Relaxed point defects in PtZn2O4 (Cm)

Each is one defect in a periodic cell, named by the atoms that it adds and removes. Nearby atoms may have rearranged, and its site needn't be the most stable one. Unless it was free, the lattice is the bulk crystal's, which may come from another functional.

O in place of one Pt atom (O65Pt15Zn32, charge -4), loosely relaxed in r2SCAN:
112
Lattice="5.992 -6.0421 -8.5088 5.992 6.0421 -8.5088 12.0951 0 0.0997" pbc="T T T"
Pt 13.518 -0.004 -15.982
Pt 16.551 -0.011 -15.968
Zn 19.622 0.024 -16.042
Zn 22.535 0.01 -15.865
O 16.489 -0.094 -13.976
O 13.586 -0.044 -14.042
O 19.764 0.016 -13.853
O 10.389 0.072 -13.841
Pt 21.125 -1.465 -13.741
Zn 14.984 -1.43 -13.705
Pt 21.073 1.566 -13.748
Zn 15.282 1.49 -13.416
Zn 18.04 -0.154 -12.82
Zn 12.377 0.187 -12.571
O 9.072 -1.558 -11.793
O 14.156 1.029 -11.815
O 8.912 1.706 -11.813
Pt 10.547 -2.978 -11.675
O 15.136 -1.662 -11.681
O 16.607 1.377 -11.691
Zn 19.301 3.044 -11.707
Zn 13.563 -3.007 -11.645
Pt 16.576 -3.028 -11.641
Zn 19.61 -2.969 -11.584
O 18.037 -1.658 -11.565
O 18.132 1.364 -11.589
Zn 13.66 2.961 -11.618
Pt 10.404 3.113 -11.65
O 12.023 -1.556 -11.541
O 11.792 1.715 -11.483
Zn 8.978 0.091 -10.661
Zn 15.377 0.107 -10.693
O 10.654 -2.94 -9.653
Zn 12.191 -4.588 -9.58
O 16.675 -3.061 -9.608
O 7.377 -3.044 -9.607
O 10.569 3.027 -9.624
O 7.322 3.055 -9.647
Zn 12.215 4.657 -9.62
Pt 18.087 -4.51 -9.489
O 13.42 -2.914 -9.543
Pt 12.03 -1.462 -9.51
Zn 18.208 -1.399 -9.5
O 10.636 0.046 -9.492
O 7.472 0.055 -9.528
Zn 18.048 1.497 -9.492
Pt 11.988 1.582 -9.489
O 13.418 2.992 -9.523
Pt 18.047 4.516 -9.493
O 16.744 3.051 -9.364
O 16.668 -0.057 -9.277
O 13.373 0.064 -9.349
Zn 8.881 3.025 -8.506
Zn 8.976 -3.045 -8.432
Zn 15.02 -2.964 -8.412
Zn 15.083 3.037 -8.434
O 6.055 -4.628 -7.557
O 12.036 -4.687 -7.489
O 5.909 -1.395 -7.47
O 12.05 -1.354 -7.483
Zn 7.514 -0.004 -7.53
O 6.034 4.641 -7.528
O 12.037 4.669 -7.506
O 9.035 -4.723 -7.424
O 8.992 -1.436 -7.362
Zn 10.402 0 -7.433
O 5.958 1.334 -7.421
O 12.056 1.448 -7.449
O 9.024 4.68 -7.417
O 15.132 -4.539 -7.253
Pt 13.512 0.048 -7.318
Pt 16.565 -0.003 -7.281
O 9.008 1.482 -7.303
O 15.009 -1.33 -7.249
O 15.042 1.378 -7.244
O 15.092 4.622 -7.232
Zn 6.074 2.969 -6.391
Zn 12.016 -3.1 -6.333
Zn 6.076 -2.943 -6.319
Zn 12.132 3.149 -6.321
O 10.343 -2.988 -5.46
O 4.365 0.029 -5.359
O 7.669 -3.029 -5.257
Pt 9.011 -1.549 -5.311
O 7.66 0.035 -5.329
O 10.376 0.005 -5.343
O 13.536 0.059 -5.308
Pt 9.026 1.528 -5.291
O 4.352 -2.993 -5.182
O 13.661 -3.034 -5.238
O 7.673 3.017 -5.242
O 10.471 2.974 -5.165
O 4.429 3.101 -5.194
O 13.734 3.106 -5.181
Zn 14.958 -1.411 -5.102
Zn 15.032 1.492 -5.118
Zn 5.974 -0.001 -4.224
Zn 11.939 -0.062 -4.129
O 8.937 -1.613 -3.33
O 9.111 1.613 -3.255
O 2.952 -1.55 -3.216
O 3.078 1.698 -3.201
O 5.933 -1.626 -3.105
O 6.006 1.675 -3.122
O 12.07 -1.531 -2.959
O 12.069 1.616 -3.005
Zn 9.126 -0.119 -2.193
Zn 3.155 0.038 -2.129
O 1.381 0.043 -1.045
O 4.685 0.038 -0.961
O 7.626 0.049 -1.014
O 10.722 0.025 -0.944

O in place of one Pt atom (O65Pt15Zn32, charge -6), loosely relaxed in r2SCAN:
112
Lattice="5.992 -6.0421 -8.5088 5.992 6.0421 -8.5088 12.0951 0 0.0997" pbc="T T T"
Pt 13.543 -0.005 -15.931
Zn 22.496 -0.01 -15.943
Zn 19.078 0.025 -15.812
O 17.425 0.711 -14.637
Zn 15.105 -1.46 -13.932
O 10.394 -0.012 -13.875
O 13.575 -0.019 -13.931
O 19.826 -0.036 -13.786
Zn 15.019 1.467 -13.843
Pt 21.142 -1.552 -13.73
Pt 21.127 1.52 -13.73
O 16.482 0.015 -13.647
Zn 12.026 0.001 -12.782
Zn 18.138 0.019 -12.605
O 15.156 -1.577 -11.876
Zn 13.562 -2.986 -11.782
O 9.044 -1.638 -11.779
O 9.012 1.602 -11.773
O 15.071 1.637 -11.781
Pt 10.533 -3.05 -11.678
Pt 16.567 -2.991 -11.672
O 11.978 -1.618 -11.689
O 11.955 1.616 -11.664
Pt 10.494 3.032 -11.673
Zn 13.516 3.046 -11.717
Zn 19.604 -3.057 -11.579
O 18.058 -1.646 -11.573
Pt 16.525 3.007 -11.643
Zn 19.569 3.025 -11.586
O 18.007 1.651 -11.544
Zn 8.972 -0.022 -10.66
Zn 15.164 -0.001 -10.669
O 13.302 0.007 -10.019
O 13.53 -2.798 -9.829
O 16.678 -3.066 -9.66
Pt 12.039 -1.502 -9.652
O 13.41 2.883 -9.739
O 7.352 -3.04 -9.616
O 10.637 -2.982 -9.647
O 7.425 -0.002 -9.584
O 10.611 -0.021 -9.575
Pt 12.005 1.487 -9.638
O 7.328 3.028 -9.615
O 10.596 2.957 -9.638
O 16.662 3.076 -9.637
Zn 12.086 -4.664 -9.541
Pt 18.076 -4.5 -9.481
Zn 18.105 -1.444 -9.501
Zn 18.088 1.437 -9.493
Pt 18.067 4.499 -9.481
Zn 12.02 4.634 -9.466
O 16.602 -0.011 -9.376
Zn 8.971 -3.121 -8.475
Zn 8.929 3.075 -8.473
Zn 14.466 -3.119 -8.168
Zn 14.397 3.146 -8.123
O 12.77 -4.146 -7.748
O 6.069 -4.627 -7.556
O 12.021 -1.402 -7.615
Zn 7.476 -0.007 -7.582
O 12.011 1.353 -7.595
O 12.576 4.232 -7.565
O 6.062 4.613 -7.559
O 5.886 -1.371 -7.519
Zn 10.436 -0.055 -7.52
O 5.891 1.356 -7.518
O 8.99 1.422 -7.351
O 8.937 4.612 -7.358
O 8.896 -4.603 -7.299
O 8.962 -1.46 -7.339
Pt 13.461 -0.025 -7.309
Pt 16.501 -0.007 -7.34
O 15.381 -4.493 -7.18
O 14.986 -1.382 -7.209
O 14.969 1.367 -7.21
O 15.324 4.504 -7.187
Zn 6.001 -2.96 -6.418
Zn 6.031 2.944 -6.422
Zn 12.005 -3.309 -6.258
Zn 12.117 2.956 -6.297
O 4.36 -0.017 -5.425
O 7.64 0.018 -5.378
O 10.386 -0.011 -5.374
O 7.597 -2.947 -5.258
Pt 8.985 -1.505 -5.326
Pt 9.019 1.507 -5.343
O 7.652 2.965 -5.301
O 4.39 -3.03 -5.184
O 10.4 -2.927 -5.176
O 10.47 2.93 -5.215
O 4.428 3.007 -5.193
O 13.709 -3.093 -5.14
Zn 14.875 -1.411 -5.111
Zn 14.934 1.38 -5.102
O 13.745 3.037 -5.13
O 13.705 0.007 -4.505
Zn 5.885 -0.004 -4.213
Zn 11.912 -0.009 -4.158
O 9.094 -1.585 -3.287
O 9.125 1.608 -3.304
O 6.02 1.64 -3.156
O 3.049 -1.683 -3.146
O 5.963 -1.642 -3.144
O 3.088 1.66 -3.142
O 11.979 -1.634 -2.985
O 11.99 1.627 -2.983
Zn 3.244 -0.015 -2.126
Zn 9.047 0.018 -2.07
O 7.569 -0.056 -0.971
O 1.377 -0.001 -0.965
O 4.708 0.012 -0.987
O 10.738 0.004 -0.979

O in place of one Pt atom (O65Pt15Zn32, charge -1, atomic moments summing to 0.9 μB), loosely relaxed in r2SCAN:
112
Lattice="5.992 -6.0421 -8.5088 5.992 6.0421 -8.5088 12.0951 0 0.0997" pbc="T T T"
Zn 19.625 -0.007 -16.048
Pt 16.505 0.005 -15.934
Zn 22.687 -0.012 -15.816
O 13.232 0.622 -14.436
O 10.291 -0.002 -13.874
O 16.366 0.012 -13.91
Zn 15.037 1.556 -13.865
Zn 14.972 -1.509 -13.841
Pt 21.049 -1.539 -13.76
O 19.706 -0.005 -13.819
Pt 21.047 1.529 -13.761
O 13.231 -0.4 -13.543
Zn 17.95 0.001 -12.741
Zn 11.612 -0.024 -12.477
O 9.052 -1.632 -11.81
O 9.054 1.615 -11.813
O 15.096 1.625 -11.763
Pt 10.502 -3.077 -11.678
Zn 13.545 -3.06 -11.679
Pt 16.57 -3.01 -11.657
O 15.098 -1.641 -11.736
Pt 10.511 3.052 -11.685
Zn 13.556 3.052 -11.676
Zn 19.571 -3.012 -11.618
O 18.015 -1.62 -11.605
O 18.018 1.617 -11.594
Pt 16.574 3.01 -11.644
Zn 19.578 3.002 -11.599
O 11.964 -1.671 -11.511
O 11.979 1.631 -11.546
Zn 9.02 -0.007 -10.665
Zn 15.253 -0.003 -10.667
O 10.65 -2.996 -9.655
O 10.651 2.978 -9.66
Zn 12.169 -4.637 -9.575
O 7.375 -3.061 -9.637
O 16.682 -3.07 -9.632
O 13.429 -2.99 -9.573
O 7.506 -0.004 -9.572
O 13.435 2.972 -9.585
O 7.384 3.063 -9.617
O 16.687 3.063 -9.609
Zn 12.16 4.619 -9.582
Pt 18.101 -4.524 -9.471
Pt 12.041 -1.552 -9.508
Zn 18.19 -1.429 -9.531
O 10.687 -0.007 -9.522
Zn 18.195 1.43 -9.52
Pt 12.045 1.532 -9.523
O 13.419 -0.009 -9.423
O 16.679 -0.004 -9.377
Pt 18.108 4.524 -9.449
Zn 8.955 -3.043 -8.502
Zn 8.959 3.092 -8.457
Zn 15.032 -3.031 -8.418
Zn 15.033 3.023 -8.414
O 5.828 -4.459 -7.659
Zn 7.528 0.003 -7.57
O 5.91 4.521 -7.593
O 12.03 -4.705 -7.469
O 5.946 -1.36 -7.528
O 12.082 -1.413 -7.485
Zn 10.432 0.005 -7.472
O 5.946 1.347 -7.523
O 12.082 1.409 -7.499
O 11.98 4.679 -7.481
O 9.312 -4.544 -7.362
Pt 13.543 -0.004 -7.353
Pt 16.582 -0.005 -7.361
O 9.021 -1.45 -7.326
O 15.043 -1.359 -7.298
O 15.045 1.351 -7.296
O 9.023 1.466 -7.326
O 9.183 4.647 -7.34
O 15.062 -4.596 -7.25
O 15.059 4.591 -7.249
Zn 6.059 -2.959 -6.421
Zn 6.06 2.96 -6.444
Zn 12.133 -3.135 -6.349
Zn 12.118 3.129 -6.34
O 4.39 -0.006 -5.443
O 7.695 -0.001 -5.37
O 10.42 0.006 -5.368
O 13.575 -0.007 -5.355
O 7.663 -2.95 -5.251
Pt 9.05 -1.506 -5.316
Pt 9.04 1.518 -5.318
O 7.646 2.95 -5.259
O 4.387 -3.061 -5.209
O 13.707 -3.034 -5.191
O 10.491 -2.94 -5.162
O 4.387 3.049 -5.204
O 10.463 2.966 -5.176
O 13.705 3.026 -5.2
Zn 15.04 -1.452 -5.141
Zn 15.04 1.44 -5.141
Zn 5.95 -0.002 -4.271
Zn 12.004 -0.013 -4.186
O 9.126 -1.603 -3.274
O 9.117 1.606 -3.275
O 3.05 -1.626 -3.215
O 3.036 1.604 -3.217
O 5.987 -1.625 -3.13
O 5.982 1.605 -3.12
O 12.046 -1.609 -3.008
O 12.044 1.598 -3.025
Zn 3.097 -0.013 -2.062
Zn 9.144 0.002 -2.099
O 1.299 0.01 -1.113
O 7.592 -0.013 -1.031
O 4.646 -0.007 -0.918
O 10.747 -0.001 -0.926

O in place of one Pt atom (O65Pt15Zn32, charge -3, atomic moments summing to 0.9 μB), loosely relaxed in r2SCAN:
112
Lattice="5.992 -6.0421 -8.5088 5.992 6.0421 -8.5088 12.0951 0 0.0997" pbc="T T T"
Zn 19.617 -0.014 -16.052
Pt 16.559 0.014 -15.94
Zn 22.742 -0.007 -15.804
O 13.134 0.691 -14.257
Zn 14.983 -1.49 -13.91
O 10.282 -0.014 -13.867
O 16.405 0.026 -13.912
Zn 15.01 1.548 -13.931
Pt 21.044 -1.549 -13.762
O 19.707 -0.011 -13.803
Pt 21.045 1.527 -13.762
O 13.314 -0.385 -13.427
Zn 17.947 0 -12.74
Zn 11.621 -0.02 -12.497
O 9.043 -1.642 -11.811
O 9.048 1.616 -11.811
O 15.092 1.626 -11.786
Pt 10.496 -3.083 -11.682
Zn 13.551 -3.044 -11.688
Pt 16.572 -3.013 -11.657
O 15.104 -1.644 -11.743
Zn 13.558 3.049 -11.682
Pt 16.57 3.008 -11.651
Pt 10.505 3.053 -11.687
Zn 19.568 -3.04 -11.616
O 18.022 -1.624 -11.607
O 18.018 1.617 -11.592
Zn 19.576 3.013 -11.588
O 11.948 -1.674 -11.512
O 11.974 1.631 -11.547
Zn 9.017 -0.015 -10.671
Zn 15.265 0.001 -10.695
O 10.639 -2.991 -9.661
O 10.645 2.969 -9.665
Zn 12.166 -4.633 -9.569
O 7.375 -3.052 -9.646
O 16.669 -3.052 -9.627
O 13.438 -2.981 -9.588
O 7.499 -0.004 -9.583
O 13.445 2.955 -9.597
O 16.673 3.038 -9.612
O 7.384 3.053 -9.616
Zn 12.156 4.612 -9.568
Pt 18.094 -4.518 -9.478
Pt 12.036 -1.554 -9.514
Zn 18.186 -1.442 -9.533
O 10.679 -0.01 -9.527
Zn 18.192 1.438 -9.518
Pt 12.042 1.528 -9.531
Pt 18.098 4.514 -9.453
O 13.424 -0.011 -9.43
O 16.678 -0.004 -9.385
Zn 8.934 -3.079 -8.473
Zn 15.039 -3.051 -8.424
Zn 15.039 3.028 -8.417
Zn 8.947 3.145 -8.434
O 5.863 -4.482 -7.619
Zn 7.532 0.005 -7.578
O 5.916 4.52 -7.572
O 12.078 -4.663 -7.499
O 5.952 -1.357 -7.531
O 12.077 -1.406 -7.49
Zn 10.426 0.01 -7.474
O 5.949 1.343 -7.522
O 12.081 1.396 -7.508
O 12.036 4.638 -7.506
Pt 13.543 -0.009 -7.36
Pt 16.585 -0.009 -7.367
O 9.279 -4.528 -7.349
O 9.013 -1.433 -7.327
O 15.045 -1.366 -7.304
O 15.045 1.347 -7.301
O 9.016 1.468 -7.33
O 15.062 4.589 -7.25
O 9.162 4.651 -7.335
O 15.063 -4.609 -7.249
Zn 6.064 2.97 -6.457
Zn 12.103 -3.139 -6.356
Zn 6.066 -2.973 -6.441
Zn 12.098 3.128 -6.353
O 4.392 -0.012 -5.448
O 7.685 0.009 -5.364
O 10.431 0.016 -5.372
O 13.578 -0.015 -5.361
Pt 9.047 -1.49 -5.314
Pt 9.039 1.52 -5.32
O 7.638 2.948 -5.252
O 4.378 -3.055 -5.213
O 13.698 -3.038 -5.191
O 7.644 -2.905 -5.237
O 10.492 -2.919 -5.164
O 4.379 3.036 -5.21
O 10.468 2.959 -5.175
O 13.697 3.015 -5.205
Zn 15.036 -1.46 -5.141
Zn 15.038 1.434 -5.144
Zn 5.947 -0.006 -4.265
Zn 12.01 -0.019 -4.18
O 9.127 -1.598 -3.272
O 9.118 1.605 -3.275
O 3.05 -1.617 -3.212
O 3.039 1.586 -3.223
O 5.984 -1.627 -3.125
O 5.987 1.609 -3.127
O 12.048 -1.613 -3.02
O 12.049 1.593 -3.046
Zn 9.156 0.007 -2.093
Zn 3.068 -0.005 -2
O 1.319 0 -1.073
O 7.594 -0.015 -1.047
O 4.671 -0.004 -0.933
O 10.747 -0.003 -0.928

Zn in place of one O atom (O63Pt16Zn33, charge +2), loosely relaxed in r2SCAN:
112
Lattice="5.992 -6.0421 -8.5088 5.992 6.0421 -8.5088 12.0951 0 0.0997" pbc="T T T"
Zn 19.64 0.049 -16.068
Pt 13.472 0.027 -15.921
Pt 16.501 0.014 -15.902
Zn 22.494 0.029 -15.928
O 10.375 0.022 -13.923
O 13.489 0.022 -13.916
O 16.352 0.004 -13.899
O 19.817 0.008 -13.886
Pt 21.128 -1.515 -13.782
Pt 21.112 1.559 -13.756
Zn 14.904 -1.442 -13.694
Zn 14.962 1.456 -13.657
Zn 18.071 -0.772 -13.594
Zn 11.936 0.015 -12.722
O 9.063 -1.602 -11.835
O 9.034 1.66 -11.819
Pt 10.517 -3.036 -11.678
Pt 16.565 -2.956 -11.657
O 15.069 -1.623 -11.668
O 17.973 -1.471 -11.719
Pt 10.535 3.059 -11.674
Zn 13.535 -3.071 -11.63
Zn 19.605 -2.966 -11.598
O 11.982 -1.608 -11.551
O 15.122 1.576 -11.616
Pt 16.711 2.816 -11.599
Zn 13.605 3.071 -11.598
Zn 19.628 3.093 -11.582
O 12.001 1.629 -11.542
Zn 17.904 0.553 -11.3
Zn 9.04 0.024 -10.697
Zn 15.139 -0.041 -10.521
O 7.258 0.159 -9.976
O 10.628 -2.983 -9.656
Zn 12.161 -4.617 -9.555
O 7.363 -2.998 -9.645
O 13.414 -2.97 -9.556
O 16.708 -3.004 -9.624
O 10.655 2.985 -9.635
O 7.406 3.11 -9.623
Zn 12.184 4.63 -9.575
Pt 18.09 -4.477 -9.495
Pt 12.015 -1.537 -9.519
O 10.64 -0.009 -9.511
Pt 12.019 1.512 -9.524
O 13.391 2.973 -9.513
O 16.755 3.031 -9.546
Pt 18.096 4.55 -9.475
Zn 18.201 -1.442 -9.384
O 13.394 -0.018 -9.403
O 16.705 0.034 -9.362
Zn 18.238 1.645 -9.099
Zn 8.969 -3.04 -8.484
Zn 15.017 -2.987 -8.435
Zn 15.014 2.994 -8.415
Zn 9.002 3.05 -8.443
O 6.036 -4.591 -7.561
O 11.996 -4.684 -7.452
O 12.067 -1.433 -7.484
O 5.97 -1.345 -7.459
O 12.033 1.342 -7.498
O 6.028 4.651 -7.538
O 8.993 -4.684 -7.383
Zn 10.41 -0.052 -7.446
O 15.111 -4.539 -7.259
O 8.992 -1.478 -7.3
O 15.056 -1.343 -7.29
Zn 7.519 -0.039 -7.342
Pt 13.526 -0.024 -7.339
Pt 16.574 0.006 -7.3
O 5.984 1.343 -7.305
O 15.034 1.342 -7.264
O 8.983 1.433 -7.311
O 15.116 4.58 -7.281
O 8.978 4.703 -7.344
O 12.019 4.713 -7.209
Zn 12.125 2.928 -6.374
Zn 12.108 -3.139 -6.296
Zn 6.105 -2.94 -6.323
Zn 6.076 3.011 -6.279
O 4.38 -0.003 -5.405
O 7.731 -0.021 -5.266
O 10.414 -0.007 -5.33
O 13.561 0.002 -5.336
Pt 9.056 1.519 -5.279
O 4.415 -3.026 -5.192
O 7.694 -3.011 -5.193
Pt 9.077 -1.554 -5.245
O 4.403 3.044 -5.197
O 7.687 2.99 -5.202
O 10.456 3.001 -5.178
O 13.701 3.101 -5.181
O 13.705 -3.059 -5.137
O 10.478 -3.046 -5.117
Zn 15.028 -1.443 -5.127
Zn 15.021 1.454 -5.117
Zn 5.952 -0.006 -4.22
Zn 11.986 -0.008 -4.155
O 3.092 -1.593 -3.204
O 9.135 -1.613 -3.243
O 3.049 1.64 -3.201
O 9.166 1.638 -3.247
O 6.011 -1.633 -3.11
O 5.976 1.622 -3.101
O 12.082 -1.643 -2.987
O 12.06 1.665 -3.019
Zn 3.238 0.024 -2.118
Zn 9.111 -0.019 -2.14
O 1.376 0.039 -0.972
O 7.594 0 -1.008
O 10.755 0.03 -0.959
O 4.701 -0.04 -0.884

Zn in place of one O atom (O63Pt16Zn33, charge +4), loosely relaxed in r2SCAN:
112
Lattice="5.992 -6.0421 -8.5088 5.992 6.0421 -8.5088 12.0951 0 0.0997" pbc="T T T"
Zn 19.635 0.001 -16.089
Pt 13.489 0 -15.94
Pt 16.516 0 -15.944
Zn 22.515 0 -15.923
O 10.387 0.001 -13.905
O 13.529 -0.002 -13.946
O 16.332 0.001 -13.937
O 19.852 0.001 -13.936
Pt 21.125 -1.544 -13.788
Pt 21.125 1.546 -13.788
Zn 14.958 -1.466 -13.719
Zn 14.956 1.466 -13.718
Zn 18.083 0.009 -13.382
Zn 12.005 0 -12.778
O 9.043 -1.623 -11.832
O 18.065 -1.613 -11.769
O 9.043 1.625 -11.833
O 18.066 1.612 -11.78
Pt 10.519 -3.048 -11.668
Pt 16.577 -2.988 -11.662
O 15.119 -1.603 -11.662
O 15.119 1.602 -11.661
Pt 10.519 3.049 -11.669
Pt 16.577 2.988 -11.663
Zn 13.538 -3.039 -11.629
Zn 19.598 -3.015 -11.625
Zn 13.538 3.04 -11.629
Zn 19.598 3.017 -11.626
O 11.964 -1.587 -11.539
O 11.965 1.588 -11.539
Zn 9.565 0.001 -11.022
Zn 17.707 0.002 -10.953
Zn 15.024 0 -10.56
Zn 12.174 -4.624 -9.554
O 16.655 -3.092 -9.619
O 7.363 -3 -9.637
O 10.635 -2.969 -9.641
O 13.405 -2.959 -9.562
O 7.359 2.996 -9.637
O 10.634 2.967 -9.643
O 13.405 2.959 -9.563
O 16.653 3.091 -9.619
Zn 12.173 4.622 -9.556
Pt 18.096 -4.52 -9.508
Pt 12.022 -1.529 -9.502
O 10.651 0 -9.466
Pt 12.022 1.529 -9.503
Pt 18.095 4.518 -9.508
O 13.402 0.001 -9.388
O 16.757 -0.002 -9.314
Zn 18.039 -1.775 -9.071
Zn 18.033 1.775 -9.064
Zn 8.989 -3.039 -8.469
Zn 8.987 3.038 -8.471
Zn 14.938 -3.002 -8.383
Zn 14.936 3.002 -8.381
O 6.044 -4.62 -7.571
O 6.044 4.619 -7.571
O 12.058 -1.4 -7.475
O 12.057 1.401 -7.476
O 8.992 -4.69 -7.387
O 12.011 -4.693 -7.424
Zn 10.422 0.001 -7.412
O 8.993 4.689 -7.389
O 12.012 4.694 -7.43
O 15.136 -4.566 -7.274
O 8.956 -1.439 -7.312
O 5.981 -1.337 -7.324
O 15.054 -1.335 -7.267
Pt 13.524 0.001 -7.321
O 5.981 1.337 -7.317
O 15.054 1.335 -7.264
O 8.953 1.438 -7.313
O 15.137 4.567 -7.273
Zn 7.511 -0.001 -7.245
Pt 16.578 0 -7.241
Zn 12.128 -3.099 -6.329
Zn 6.081 -3.026 -6.263
Zn 6.08 3.027 -6.261
Zn 12.128 3.104 -6.33
O 4.35 0.003 -5.374
Pt 9.038 -1.533 -5.275
O 10.381 0.001 -5.333
O 13.554 -0.002 -5.331
Pt 9.038 1.534 -5.277
O 13.74 -3.054 -5.207
O 4.408 -3.029 -5.189
O 7.685 -3.012 -5.189
O 10.452 -2.99 -5.172
O 7.703 0 -5.216
O 4.409 3.033 -5.187
O 7.685 3.012 -5.19
O 10.45 2.993 -5.172
O 13.739 3.055 -5.206
Zn 14.996 -1.45 -5.099
Zn 14.995 1.451 -5.097
Zn 5.926 0.001 -4.175
Zn 11.976 -0.001 -4.192
O 9.147 1.646 -3.252
O 3.052 -1.633 -3.183
O 9.147 -1.646 -3.249
O 3.052 1.634 -3.181
O 5.986 -1.639 -3.098
O 5.986 1.64 -3.097
O 12.045 -1.623 -3.026
O 12.046 1.622 -3.025
Zn 3.23 0 -2.122
Zn 9.125 0.001 -2.137
O 1.379 -0.001 -0.991
O 7.611 0 -1.034
O 10.779 0 -0.977
O 4.7 -0.002 -0.912

Zn in place of one O atom (O63Pt16Zn33, charge -2), loosely relaxed in r2SCAN:
112
Lattice="5.992 -6.0421 -8.5088 5.992 6.0421 -8.5088 12.0951 0 0.0997" pbc="T T T"
Zn 22.414 -0.153 -15.989
Zn 19.555 0.027 -16.004
Pt 16.553 -0.049 -15.876
Pt 13.401 -0.028 -15.839
O 10.339 0.007 -13.93
O 16.45 -0.001 -13.864
Zn 14.974 -1.485 -13.757
Pt 21.062 -1.541 -13.756
O 13.515 -0.057 -13.815
O 19.737 -0.005 -13.825
Zn 14.959 1.408 -13.698
Pt 21.067 1.529 -13.745
Zn 11.922 0.024 -12.738
Zn 17.998 -0.021 -12.706
O 9.023 -1.642 -11.819
O 9.019 1.61 -11.798
Pt 10.493 -3.047 -11.666
Pt 16.57 -3.018 -11.685
O 15.069 -1.628 -11.683
O 15.091 1.612 -11.665
Zn 19.545 -3.078 -11.58
Zn 13.55 -3.02 -11.643
O 11.952 -1.609 -11.552
O 18.021 -1.629 -11.583
O 18.019 1.602 -11.567
Zn 13.546 3.033 -11.608
Pt 16.567 2.986 -11.627
Zn 19.563 2.99 -11.58
Pt 10.458 3.062 -11.614
O 11.943 1.631 -11.543
Zn 9.026 -0.032 -10.671
Zn 15.236 -0.033 -10.602
O 16.679 -3.063 -9.652
O 7.373 -3.08 -9.597
O 10.617 -2.982 -9.639
O 13.433 -2.98 -9.554
O 7.506 -0.028 -9.572
O 7.378 3.037 -9.595
O 10.665 2.961 -9.592
O 13.414 2.968 -9.568
O 16.67 3.042 -9.605
Zn 12.15 -4.617 -9.535
Pt 12.032 -1.542 -9.523
Zn 18.191 -1.467 -9.516
O 10.668 -0.018 -9.508
Zn 18.208 1.408 -9.513
Pt 12.035 1.507 -9.515
Pt 18.081 4.492 -9.467
Zn 12.161 4.613 -9.543
Pt 18.054 -4.542 -9.419
O 13.421 -0.023 -9.444
O 16.691 -0.001 -9.346
Zn 8.982 3.031 -8.45
Zn 8.929 -3.112 -8.418
Zn 15.066 -2.996 -8.439
Zn 15.007 2.974 -8.433
Zn 7.561 0.013 -7.578
O 11.985 -4.633 -7.467
O 12.085 -1.432 -7.495
O 5.977 -1.255 -7.472
Zn 10.436 -0.032 -7.464
O 5.934 1.405 -7.516
O 12.068 1.391 -7.486
O 5.94 4.569 -7.533
Pt 13.539 -0.015 -7.363
O 12.07 4.673 -7.44
O 9.001 -4.769 -7.301
O 15.106 -4.603 -7.256
O 9.034 -1.505 -7.29
O 15.066 -1.351 -7.284
Pt 16.579 0.041 -7.34
O 9.002 1.409 -7.319
O 15.019 1.358 -7.28
O 9.3 4.463 -7.253
O 15.018 4.531 -7.259
Zn 5.856 -4.24 -7.146
Zn 12.109 -3.117 -6.31
Zn 6.053 2.928 -6.348
Zn 12.091 3.103 -6.303
Zn 6.018 -2.342 -5.889
O 4.409 0.006 -5.411
O 10.411 0.004 -5.391
O 13.579 -0.03 -5.354
Pt 9.068 -1.531 -5.274
O 7.685 -0.027 -5.321
Pt 9.031 1.507 -5.311
O 13.688 -3.059 -5.161
O 4.38 3.034 -5.192
O 7.635 2.956 -5.217
O 10.425 2.975 -5.194
O 13.716 3.037 -5.19
O 4.282 -2.951 -5.094
O 7.694 -2.966 -5.149
O 10.461 -2.999 -5.149
Zn 14.987 -1.425 -5.088
Zn 14.999 1.443 -5.116
Zn 11.977 -0.003 -4.213
Zn 5.952 0.068 -4.196
O 9.104 1.611 -3.282
O 12.047 1.667 -3.328
O 9.124 -1.62 -3.241
O 3.057 1.59 -3.187
O 3.001 -1.604 -3.142
O 5.957 -1.617 -3.13
O 5.985 1.648 -3.074
O 12.04 -1.618 -3.003
Zn 9.093 0.014 -2.123
Zn 3.127 0.001 -2.012
O 10.701 -0.056 -0.964
O 7.58 0.001 -0.999
O 1.359 -0.041 -0.903
O 4.668 -0.033 -0.875
